Relaxed structures from a DFT study of an O vacancy in a stack of monoclinic HfO2(010) between TiN(001) electrodes

They can include metastable forms and reference structures, such as a clean host or a free molecule. Learned potentials proposed many of the starting structures, and made any amorphous part.

A periodic cell (Hf56N60O111Ti60), relaxed in r2SCAN:
287
Lattice="10.59 0 0 3.6134 10.0883 0 0.1023 0.1834 29.9502" pbc="T T T"
Ti 7.375 0.644 0.049
Ti 3.295 1.369 0.027
Ti 8.029 4.884 0.026
N 5.96 5.287 0.02
Ti 3.894 5.788 -0.002
N 12.42 6.14 0.022
Ti 6.283 7.39 0.022
Ti 8.65 9.081 0.006
N 6.579 9.461 0.016
N 9.415 0.229 0.062
N 5.309 1.072 0.064
Ti 9.701 2.344 0.071
Ti 5.707 3.161 0.056
Ti 1.48 4.099 0.065
N 10.711 8.65 0.062
Ti 4.479 9.822 0.067
Ti 12.696 8.234 0.162
N 7.378 0.664 2.136
N 3.268 1.491 2.086
Ti 1.211 1.911 2.091
N 9.747 2.354 2.117
Ti 7.697 2.777 2.123
N 5.64 3.182 2.107
Ti 3.583 3.614 2.067
N 1.525 4.018 2.111
Ti 10.068 4.464 2.111
N 8.007 4.871 2.103
Ti 5.954 5.29 2.11
N 3.897 5.702 2.095
Ti 12.421 6.107 2.139
N 10.372 6.55 2.125
Ti 8.317 6.967 2.113
N 6.271 7.374 2.101
Ti 4.224 7.785 2.09
N 12.738 8.227 2.129
N 8.624 9.062 2.127
Ti 6.585 9.469 2.125
N 4.513 9.897 2.114
Ti 9.429 0.263 2.152
Ti 5.317 1.068 2.152
Ti 10.658 8.643 2.166
N 9.433 0.243 4.234
N 5.323 1.083 4.239
Ti 3.266 1.506 4.21
N 1.214 1.919 4.199
Ti 9.748 2.348 4.219
N 7.691 2.769 4.233
Ti 5.634 3.195 4.198
N 3.582 3.598 4.212
Ti 1.526 4.027 4.212
N 10.06 4.447 4.245
Ti 8.007 4.869 4.244
N 5.95 5.279 4.229
Ti 3.9 5.693 4.239
N 12.43 6.123 4.246
N 8.318 6.964 4.248
Ti 6.262 7.371 4.24
N 4.207 7.798 4.209
Ti 12.737 8.226 4.247
N 6.571 9.482 4.234
Ti 4.513 9.898 4.213
Ti 7.384 0.668 4.26
Ti 10.367 6.546 4.276
N 10.681 8.652 4.266
Ti 8.632 9.052 4.258
Ti 9.448 0.251 6.327
Ti 5.324 1.106 6.324
N 3.268 1.498 6.321
Ti 1.226 1.934 6.288
N 9.747 2.344 6.326
Ti 7.672 2.777 6.339
Ti 3.581 3.585 6.335
N 1.53 4.021 6.336
N 3.892 5.693 6.34
N 6.26 7.37 6.335
Ti 4.211 7.791 6.321
N 12.743 8.231 6.337
N 4.518 9.904 6.314
N 7.384 0.672 6.365
N 5.627 3.184 6.381
Ti 10.06 4.442 6.396
N 7.997 4.86 6.357
Ti 5.941 5.261 6.35
Ti 12.426 6.119 6.368
N 10.376 6.546 6.358
Ti 8.324 6.955 6.397
Ti 10.671 8.653 6.395
N 8.629 9.076 6.353
Ti 6.576 9.479 6.356
Ti 7.393 0.789 8.421
Ti 3.251 1.516 8.391
N 1.224 1.924 8.363
Ti 9.798 2.28 8.38
Ti 1.552 3.976 8.391
Ti 7.926 4.762 8.411
Ti 3.902 5.685 8.402
Ti 10.42 6.53 8.386
Ti 6.189 7.349 8.382
N 4.208 7.8 8.401
Ti 12.823 8.282 8.376
Ti 8.613 9.171 8.373
Ti 4.511 9.922 8.37
N 9.463 0.248 8.48
N 5.327 1.092 8.456
N 7.671 2.772 8.456
N 3.546 3.579 8.466
N 8.346 6.958 8.546
N 6.571 9.456 8.535
Ti 5.57 3.143 8.615
N 10.052 4.433 8.584
N 5.933 5.262 8.559
N 12.438 6.157 8.556
N 10.669 8.68 8.555
O 3.198 1.332 10.445
O 7.714 0.64 10.547
O 9.931 2.253 10.48
O 3.848 5.628 10.502
O 6.379 7.314 10.503
O 4.51 9.886 10.458
O 5.233 3.342 10.622
O 12.102 4.236 10.604
O 7.977 4.92 10.595
O 12.65 8.346 10.565
O 10.442 6.571 10.685
Hf 8.336 6.9 10.694
O 8.58 8.984 10.714
Hf 10.648 8.95 10.708
Hf 10.006 4.155 10.765
Hf 6.419 9.492 10.755
Hf 12.626 6.301 10.862
Hf 9.702 0.334 11.157
Hf 5.716 5.234 11.263
Hf 3.22 3.055 11.368
O 5.267 6.665 12.61
O 1.683 2.684 12.714
O 9.704 4.204 12.803
O 4.127 4.273 12.831
O 10.989 9.006 12.79
O 6.29 9.34 12.825
O 9.327 1.392 12.921
O 4.191 1.717 12.882
O 6.758 4.283 12.892
O 12.575 6.16 12.858
O 8.523 6.82 12.854
O 3.341 9.111 12.859
Hf 4.812 8.066 13.786
Hf 10.728 2.727 13.853
Hf 5.442 3.025 13.872
Hf 9.9 7.83 13.991
Hf 8.238 5.026 14.123
Hf 3.746 0.285 14.252
Hf 2.893 5.179 14.303
Hf 12.699 9.965 14.288
O 5.565 1.19 14.882
O 9.978 6.122 14.93
O 10.753 1.04 14.988
O 4.482 6.269 15.018
O 1.497 3.812 15.234
O 8.588 8.846 15.151
O 6.829 3.769 15.35
O 4.208 3.726 15.397
O 9.431 3.717 15.372
O 11.247 8.744 15.378
O 5.984 8.877 15.353
O 3.323 8.724 15.468
O 7.288 6.259 15.582
O 8.174 1.145 15.711
O 2.817 1.254 15.681
O 12.568 6.208 15.814
Hf 6.463 0.153 16.388
Hf 10.88 5.116 16.436
Hf 5.587 5.2 16.378
Hf 4.726 10.168 16.476
Hf 8.167 2.882 16.842
Hf 7.316 7.92 16.807
Hf 2.868 2.923 16.878
Hf 12.621 7.906 16.917
O 6.437 1.837 17.516
O 1.146 1.856 17.523
O 5.63 6.9 17.518
O 10.868 6.858 17.55
O 8.751 9.302 17.777
O 4.301 4.309 17.89
O 9.591 4.267 17.896
O 3.466 9.325 17.942
O 1.655 4.287 17.965
O 6.946 4.293 17.96
O 6.125 9.331 17.965
O 11.395 9.329 17.985
O 3.801 1.849 18.313
O 8.241 6.869 18.304
O 9.067 1.833 18.353
O 2.948 6.878 18.394
Hf 5.539 2.921 19.003
Hf 10.805 2.9 19.029
Hf 4.692 7.93 19.039
Hf 9.957 7.94 18.992
Hf 8.232 5.127 19.442
Hf 7.395 10.202 19.423
Hf 2.949 5.139 19.471
Hf 12.675 10.193 19.455
O 5.531 1.166 20.1
O 10.803 1.169 20.101
O 4.675 6.196 20.124
O 9.954 6.221 20.139
O 6.821 3.745 20.477
O 1.523 3.779 20.469
O 5.961 8.819 20.465
O 8.602 8.823 20.523
O 11.248 8.812 20.48
O 9.447 3.746 20.559
O 4.182 3.757 20.573
O 3.321 8.812 20.557
O 2.88 1.162 20.898
O 7.287 6.211 20.873
O 8.171 1.145 20.982
O 12.629 6.205 20.976
Hf 1.123 0.156 21.59
Hf 5.618 5.141 21.607
Hf 10.896 5.186 21.599
Hf 10.04 10.212 21.599
Hf 2.9 2.856 22.048
Hf 7.328 7.917 21.988
Hf 12.635 7.931 22.025
Hf 8.235 2.855 22.11
O 1.169 1.872 22.687
O 5.607 6.882 22.724
O 6.473 1.788 22.828
O 9.631 4.363 23.039
O 6.954 4.249 23.099
O 1.751 4.27 23.099
O 4.322 4.289 23.108
O 11.398 9.233 23.128
O 6.14 9.341 23.066
O 8.746 9.336 23.079
O 3.459 9.422 23.067
O 8.333 6.837 23.374
O 9.276 1.836 23.544
O 3.75 1.832 23.598
O 2.945 6.976 23.585
Hf 9.978 7.889 24.137
Hf 10.893 3.047 24.215
Hf 4.719 8.117 24.165
Hf 5.471 2.903 24.268
Hf 2.996 5.221 24.548
Hf 8.191 5.148 24.591
Hf 7.361 10.069 24.623
Hf 12.627 10.094 24.655
O 5.212 1.245 25.523
O 11.869 4.78 25.473
O 4.725 6.562 25.526
O 0.914 1.834 25.636
O 9.375 3.775 25.626
O 6.806 3.912 25.598
O 9.642 6.344 25.563
O 8.576 8.702 25.571
O 11.161 8.868 25.568
O 5.878 9.065 25.609
O 4.142 3.964 25.715
O 3.305 8.866 25.696
O 7.99 1.338 25.768
Hf 10.013 10.139 26.62
Hf 6.034 5.428 26.905
Hf 10.526 4.855 27.052
Hf 7.914 2.856 27.216
Hf 8.499 7.264 27.216
Hf 4.563 8.117 27.231
Hf 1.165 1.818 27.626
O 8.132 5.062 27.721
O 6.44 7.352 27.745
O 3.189 1.809 27.794
Hf 3.72 3.736 27.772
O 4.126 5.916 27.847
O 9.879 2.793 27.882
O 5.838 3.512 27.883
O 1.644 4.029 27.885
O 10.384 6.648 27.924
O 4.506 9.981 27.934
O 8.904 9.149 27.973
O 7.331 1.073 28.055
N 4.283 7.984 29.75
N 1.289 2.056 29.889
N 7.808 2.968 29.895
N 3.691 3.782 29.887
N 10.166 4.646 29.94
Ti 10.498 6.747 29.941
N 8.42 7.148 29.876

A periodic cell (Hf56N60O111Ti60), relaxed in HSE06:
287
Lattice="10.59 0 0 3.6134 10.0883 0 0.1023 0.1834 29.9502" pbc="T T T"
N 10.06 4.47 0.009
Ti 3.908 5.817 0.027
N 12.414 6.144 0.049
Ti 10.385 6.563 0.009
Ti 8.656 9.075 0.038
N 6.577 9.468 0.045
N 9.412 0.227 0.094
Ti 7.368 0.646 0.068
N 5.3 1.071 0.091
Ti 3.3 1.348 0.056
Ti 9.677 2.344 0.111
Ti 5.721 3.171 0.095
Ti 12.059 4.122 0.106
Ti 8.033 4.889 0.064
N 5.955 5.291 0.059
Ti 6.275 7.388 0.067
N 10.709 8.647 0.096
Ti 4.472 9.8 0.098
Ti 12.69 8.233 0.206
N 7.375 0.663 2.145
N 3.266 1.491 2.091
Ti 1.216 1.917 2.113
N 9.746 2.355 2.131
Ti 7.692 2.781 2.132
N 5.636 3.184 2.118
Ti 3.576 3.623 2.081
N 1.523 4.015 2.126
Ti 10.072 4.469 2.117
N 8.004 4.872 2.12
Ti 5.954 5.29 2.137
N 3.897 5.701 2.11
N 10.37 6.55 2.138
Ti 8.313 6.97 2.136
N 6.273 7.371 2.125
Ti 4.231 7.783 2.084
N 8.618 9.062 2.141
N 4.509 9.901 2.127
Ti 9.42 0.269 2.175
Ti 5.31 1.063 2.177
Ti 12.414 6.096 2.158
N 12.733 8.229 2.151
Ti 10.641 8.636 2.185
Ti 6.595 9.463 2.151
N 9.432 0.241 4.231
N 5.323 1.082 4.237
Ti 3.255 1.511 4.214
N 1.212 1.917 4.198
Ti 9.746 2.344 4.209
N 7.692 2.765 4.236
Ti 5.642 3.209 4.184
N 3.582 3.595 4.208
Ti 1.517 4.034 4.194
N 10.06 4.445 4.247
N 5.948 5.277 4.227
N 12.429 6.122 4.246
N 4.205 7.796 4.216
N 6.568 9.483 4.233
Ti 4.491 9.886 4.22
Ti 7.404 0.674 4.279
Ti 8.011 4.861 4.258
Ti 3.899 5.697 4.255
Ti 10.368 6.537 4.303
N 8.317 6.962 4.251
Ti 6.249 7.358 4.251
Ti 12.739 8.226 4.252
N 10.679 8.653 4.265
Ti 8.639 9.038 4.257
Ti 9.448 0.248 6.305
Ti 5.317 1.103 6.293
N 3.266 1.495 6.31
Ti 1.238 1.944 6.258
N 9.748 2.341 6.313
Ti 7.667 2.776 6.33
Ti 3.579 3.585 6.313
N 1.532 4.014 6.321
N 7.997 4.856 6.344
Ti 5.943 5.258 6.332
N 3.89 5.692 6.328
N 10.374 6.544 6.341
N 6.26 7.363 6.323
Ti 4.215 7.778 6.316
N 12.743 8.228 6.324
N 8.629 9.074 6.336
Ti 6.594 9.47 6.34
N 4.522 9.901 6.303
N 7.385 0.665 6.354
N 5.626 3.183 6.368
Ti 10.067 4.446 6.397
Ti 12.416 6.109 6.354
Ti 8.328 6.952 6.383
Ti 10.651 8.643 6.385
N 1.228 1.927 8.335
Ti 10.425 6.518 8.346
Ti 6.171 7.349 8.348
Ti 12.85 8.296 8.342
Ti 8.608 9.185 8.342
Ti 4.51 9.926 8.337
Ti 7.398 0.801 8.38
N 5.329 1.08 8.427
Ti 3.254 1.526 8.364
Ti 9.813 2.256 8.351
N 7.673 2.765 8.438
N 3.54 3.576 8.438
Ti 1.558 3.95 8.366
Ti 7.908 4.732 8.377
Ti 3.912 5.662 8.368
N 4.208 7.795 8.388
N 9.462 0.242 8.454
N 5.934 5.258 8.532
N 12.436 6.152 8.531
N 8.353 6.952 8.521
N 10.666 8.67 8.525
N 6.574 9.45 8.513
Ti 5.556 3.141 8.591
N 10.052 4.423 8.564
O 3.194 1.327 10.416
O 9.931 2.242 10.446
O 4.512 9.883 10.425
O 7.725 0.626 10.515
O 3.851 5.633 10.467
O 6.382 7.308 10.474
O 12.647 8.34 10.536
O 5.218 3.347 10.593
O 12.105 4.223 10.574
O 7.98 4.914 10.567
Hf 8.337 6.89 10.647
Hf 10.006 4.143 10.736
O 10.441 6.565 10.652
Hf 10.649 8.943 10.669
O 8.578 8.971 10.674
Hf 6.419 9.485 10.728
Hf 12.627 6.291 10.826
Hf 9.705 0.326 11.134
Hf 5.706 5.232 11.246
Hf 3.22 3.035 11.371
O 5.269 6.668 12.593
O 1.681 2.697 12.713
O 9.696 4.192 12.784
O 4.128 4.269 12.819
O 12.581 6.137 12.824
O 8.534 6.814 12.837
O 10.964 8.989 12.756
O 6.295 9.345 12.809
O 9.349 1.383 12.902
O 4.193 1.718 12.876
O 6.751 4.278 12.883
O 3.339 9.104 12.855
Hf 10.723 2.734 13.847
Hf 4.819 8.063 13.773
Hf 5.437 3.032 13.872
Hf 9.896 7.832 13.978
Hf 8.238 5.034 14.102
Hf 3.738 0.288 14.249
Hf 2.888 5.183 14.289
Hf 12.713 9.976 14.285
O 5.545 1.198 14.888
O 9.966 6.126 14.926
O 10.741 1.051 14.994
O 4.475 6.275 15.006
O 8.587 8.854 15.141
O 1.491 3.821 15.233
O 6.819 3.781 15.346
O 5.984 8.888 15.345
O 4.198 3.741 15.392
O 9.423 3.726 15.361
O 11.25 8.758 15.362
O 3.326 8.739 15.47
O 7.277 6.263 15.576
O 8.158 1.156 15.697
O 2.805 1.259 15.676
O 12.557 6.216 15.797
Hf 6.463 0.158 16.384
Hf 10.876 5.124 16.43
Hf 5.583 5.209 16.373
Hf 4.727 10.173 16.478
Hf 8.161 2.886 16.836
Hf 7.314 7.919 16.805
Hf 2.864 2.924 16.878
Hf 12.619 7.906 16.912
O 6.444 1.836 17.522
O 1.153 1.856 17.532
O 5.632 6.902 17.519
O 10.873 6.861 17.551
O 8.752 9.296 17.776
O 4.3 4.304 17.892
O 9.589 4.264 17.892
O 3.467 9.322 17.946
O 1.653 4.284 17.966
O 6.944 4.288 17.961
O 6.125 9.327 17.964
O 11.396 9.324 17.981
O 9.074 1.835 18.345
O 3.806 1.85 18.311
O 8.245 6.87 18.302
O 2.954 6.878 18.387
Hf 5.535 2.92 19.006
Hf 10.799 2.902 19.032
Hf 4.688 7.93 19.044
Hf 9.954 7.939 18.994
Hf 3.778 0.119 19.427
Hf 8.229 5.13 19.444
Hf 2.947 5.143 19.474
Hf 12.674 10.199 19.455
O 5.519 1.17 20.111
O 10.789 1.175 20.112
O 4.665 6.199 20.134
O 9.944 6.222 20.143
O 1.516 3.789 20.477
O 6.814 3.755 20.482
O 5.957 8.828 20.47
O 8.597 8.83 20.526
O 11.244 8.823 20.483
O 4.175 3.766 20.58
O 9.44 3.753 20.561
O 3.316 8.82 20.559
O 2.868 1.168 20.9
O 7.278 6.213 20.876
O 8.162 1.149 20.985
O 12.616 6.209 20.975
Hf 1.12 0.161 21.597
Hf 5.616 5.142 21.617
Hf 10.891 5.19 21.608
Hf 10.039 10.216 21.606
Hf 7.324 7.912 21.994
Hf 12.63 7.931 22.031
Hf 2.893 2.857 22.058
Hf 8.233 2.853 22.123
O 1.173 1.869 22.706
O 5.614 6.88 22.737
O 6.48 1.788 22.841
O 9.631 4.351 23.047
O 6.953 4.244 23.115
O 1.75 4.266 23.118
O 4.322 4.282 23.123
O 11.395 9.228 23.137
O 6.137 9.336 23.072
O 8.744 9.328 23.086
O 3.455 9.415 23.071
O 8.336 6.836 23.385
O 3.758 1.831 23.605
O 9.277 1.835 23.565
O 2.952 6.972 23.587
Hf 9.973 7.887 24.149
Hf 10.892 3.048 24.238
Hf 4.712 8.12 24.175
Hf 5.47 2.901 24.287
Hf 2.998 5.224 24.562
Hf 8.189 5.153 24.61
Hf 7.365 10.067 24.626
Hf 12.617 10.095 24.669
O 5.207 1.24 25.536
O 11.877 4.796 25.497
O 9.381 3.784 25.646
O 6.812 3.903 25.619
O 9.635 6.349 25.584
O 4.706 6.583 25.555
O 8.581 8.711 25.589
O 11.153 8.877 25.576
O 5.88 9.069 25.614
O 0.929 1.874 25.68
O 4.155 3.987 25.741
O 3.312 8.885 25.701
O 7.989 1.33 25.803
Hf 10.008 10.139 26.642
Hf 6.029 5.426 26.913
Hf 10.527 4.855 27.072
Hf 7.912 2.86 27.249
Hf 8.492 7.263 27.232
Hf 4.58 8.131 27.241
Hf 1.163 1.83 27.675
O 8.124 5.061 27.746
Hf 3.717 3.752 27.816
O 6.437 7.351 27.766
O 3.187 1.825 27.852
O 9.875 2.802 27.913
O 5.834 3.526 27.915
O 1.64 4.034 27.919
O 4.135 5.92 27.881
O 10.37 6.646 27.953
O 8.909 9.139 28.001
O 4.511 9.984 27.965
O 7.317 1.077 28.085
N 4.276 7.989 29.777
N 1.285 2.056 29.923
N 7.805 2.969 29.915
N 3.687 3.789 29.918
N 8.421 7.146 29.914
